Relaxed structures from a DFT study of the aqueous cleavage of the Si-O bond of Si(OH)2-O in the ring Si(OH)2O(SiH2O)4 (a cluster model of SiO2) by H3PO4; 3 further explicit waters

They can include metastable forms and fragments. Learned potentials proposed many of the starting structures.

The reactants' complex (19 H, 14 O, 1 P and 5 Si atoms, singlet), relaxed in B3LYP-D4 in a continuum of water:
39
pbc="F F F"
O 1.822 -2.771 3.123
Si 1.283 -1.724 1.991
O 2.598 -0.862 1.564
O 0.648 -2.495 0.712
Si 0.747 -3.161 -0.779
O -0.095 -2.268 -1.857
Si -1.484 -1.514 -2.279
O -2.431 -1.248 -0.975
Si -2.888 -1.429 0.581
O -2.246 -0.252 1.516
Si -1.128 0.249 2.598
O 0.134 -0.788 2.651
O 1.302 1.493 -2.535
P 1.496 1.066 -1.041
O 1.908 2.395 -0.304
O 0.129 0.597 -0.442
O 2.502 -0.026 -0.931
O -1.819 2.255 -0.741
O -0.586 3.266 -3.012
O 2.611 1.894 2.159
H 1.178 -3.254 3.662
H 2.655 -0.593 0.601
H 0.149 -4.51 -0.7
H 2.153 -3.211 -1.224
H -1.168 -0.231 -2.927
H -2.223 -2.402 -3.202
H -2.442 -2.749 1.073
H -4.356 -1.287 0.632
H -1.743 0.253 3.94
H -0.667 1.597 2.22
H 0.596 2.185 -2.729
H 2.159 2.26 0.673
H -1.042 3.136 -3.86
H -1.879 2.908 -0.027
H 1.917 2.114 2.8
H -1.505 2.753 -1.53
H -0.273 4.186 -3.025
H -0.646 1.256 -0.509
H 2.635 0.911 2.132

The products' complex (19 H, 14 O, 1 P and 5 Si atoms, singlet), relaxed in B3LYP-D4 in a continuum of water:
39
pbc="F F F"
O 1.956 -0.041 -2.506
Si 0.986 -0.711 -1.378
O 1.713 -1.989 -0.7
O -0.415 -1.089 -2.074
Si -1.888 -0.621 -2.629
O -2.163 0.935 -2.218
Si -2.581 2.069 -1.113
O -2.387 1.488 0.404
Si -2.74 0.316 1.489
O -2.092 -1.096 0.982
Si -1.507 -2.607 1.21
O 0.132 -2.591 1.374
O 2.831 1.322 0.574
P 1.278 1.521 0.689
O 0.747 1.462 2.071
O 0.623 0.41 -0.22
O 0.982 2.885 -0.003
O 1.247 2.769 -2.576
O 1.304 -0.99 3.129
O 3.556 -0.973 1.511
H 2.917 -0.035 -2.373
H 1.211 -2.369 0.071
H -2.903 -1.503 -2.026
H -1.874 -0.708 -4.101
H -4.002 2.418 -1.32
H -1.7 3.236 -1.283
H -2.167 0.704 2.79
H -4.209 0.16 1.563
H -1.784 -3.411 0.007
H -2.136 -3.176 2.424
H 3.182 0.444 0.969
H 1.193 -1.079 4.087
H 0.393 2.864 -3.028
H 1.523 1.844 -2.745
H 1.071 2.887 -1.022
H 0.539 -2.036 2.101
H 1.037 -0.067 2.89
H 2.862 -1.091 2.201
H 3.265 -1.548 0.78

An intermediate (19 H, 14 O, 1 P and 5 Si atoms, singlet), relaxed in B3LYP-D4 in a continuum of water:
39
pbc="F F F"
O 0.964 0.486 -0.675
Si 0.268 0.472 0.859
O -0.681 1.746 1.419
O 0.337 -0.942 1.734
Si -0.058 -2.503 1.499
O 0.334 -2.926 -0.065
Si 1.758 -3.169 -0.878
O 2.977 -2.552 0.009
Si 4.094 -1.429 0.426
O 3.664 -0.709 1.824
Si 2.843 0.517 2.563
O 1.686 1.127 1.606
O -0.945 0.311 -2.391
P -1.881 -0.43 -1.333
O -1.743 -1.988 -1.605
O -3.299 -0.05 -1.554
O -1.285 -0.144 0.047
O -1.489 3.093 -2.361
O -4.491 1.749 0.01
O -2.365 3.134 0.062
H 1.833 0.909 -0.724
H -0.173 2.356 1.978
H -1.504 -2.747 1.642
H 0.736 -3.318 2.437
H 1.972 -4.62 -1.03
H 1.643 -2.481 -2.178
H 5.375 -2.125 0.645
H 4.183 -0.425 -0.657
H 2.307 -0.034 3.826
H 3.812 1.599 2.847
H -0.04 0.434 -1.97
H -0.975 -2.414 -1.152
H -1.703 2.57 0.599
H -2.147 3.385 -3.011
H -1.345 2.14 -2.543
H -4.142 1.035 -0.591
H -5.222 2.168 -0.471
H -3.267 2.624 0.062
H -2.031 3.149 -0.907

An intermediate (19 H, 14 O, 1 P and 5 Si atoms, singlet), relaxed in B3LYP-D4 in a continuum of water:
39
pbc="F F F"
O 0.672 0.545 1.033
Si 0.453 1.501 -0.286
O 1.351 2.873 -0.514
O -0.295 0.905 -1.615
Si -0.583 -0.26 -2.705
O -0.287 -1.746 -2.076
Si -0.693 -2.937 -1.04
O -0.211 -2.537 0.491
Si 1.208 -2.522 1.344
O 2.386 -1.804 0.465
Si 3.1 -0.385 0.081
O 2.112 0.553 -0.889
O -0.935 2.367 0.329
P -2.474 2.258 0.462
O -2.914 0.787 0.09
O -2.764 2.458 2.008
O -3.235 3.237 -0.345
O -2.291 -1.17 1.756
O 2.996 1.274 -3.2
O -1.077 0.778 3.174
H 0.096 0.691 1.815
H 0.863 3.688 -0.328
H 0.317 -0.098 -3.865
H -2.002 -0.179 -3.107
H 0.007 -4.166 -1.458
H -2.158 -3.096 -0.989
H 0.957 -1.829 2.617
H 1.631 -3.92 1.55
H 3.479 0.355 1.294
H 4.271 -0.698 -0.761
H -0.838 0.699 4.109
H -2.661 0.047 0.722
H -2.158 1.909 2.587
H -1.587 -1.733 1.368
H -3.02 -1.765 1.987
H 2.453 0.91 -3.919
H 2.919 2.238 -3.294
H 2.454 0.827 -1.809
H -1.541 -0.055 2.919

A reactant or product on its own (13 H, 11 O, 1 P and 5 Si atoms, singlet), relaxed in B3LYP-D4 in a continuum of water:
30
pbc="F F F"
O 1.854 -1.142 1.766
P 1.183 0.224 2.147
O -0.122 0.128 2.837
O 2.225 0.924 3.094
O 1.129 1.018 0.801
Si 0.517 2.312 -0.045
O -0.884 2.785 0.606
O 1.584 3.534 -0.043
O 0.401 1.814 -1.57
Si -0.093 0.851 -2.798
O 0.689 -0.586 -2.708
Si 1.594 -1.628 -1.837
O 0.727 -2.107 -0.498
Si -0.811 -2.714 -0.296
O -1.858 -1.465 -0.275
Si -2.99 -0.546 0.48
O -2.276 0.629 1.386
H -1.553 0.376 2.025
H 1.479 -1.583 0.957
H -1.531 2.078 0.863
H 1.725 4.048 0.766
H 0.277 1.502 -4.067
H -1.544 0.614 -2.685
H 2.812 -0.979 -1.325
H 1.866 -2.805 -2.68
H -0.821 -3.421 0.996
H -1.116 -3.582 -1.448
H -3.792 0.15 -0.541
H -3.807 -1.434 1.335
H 3.135 1.007 2.755
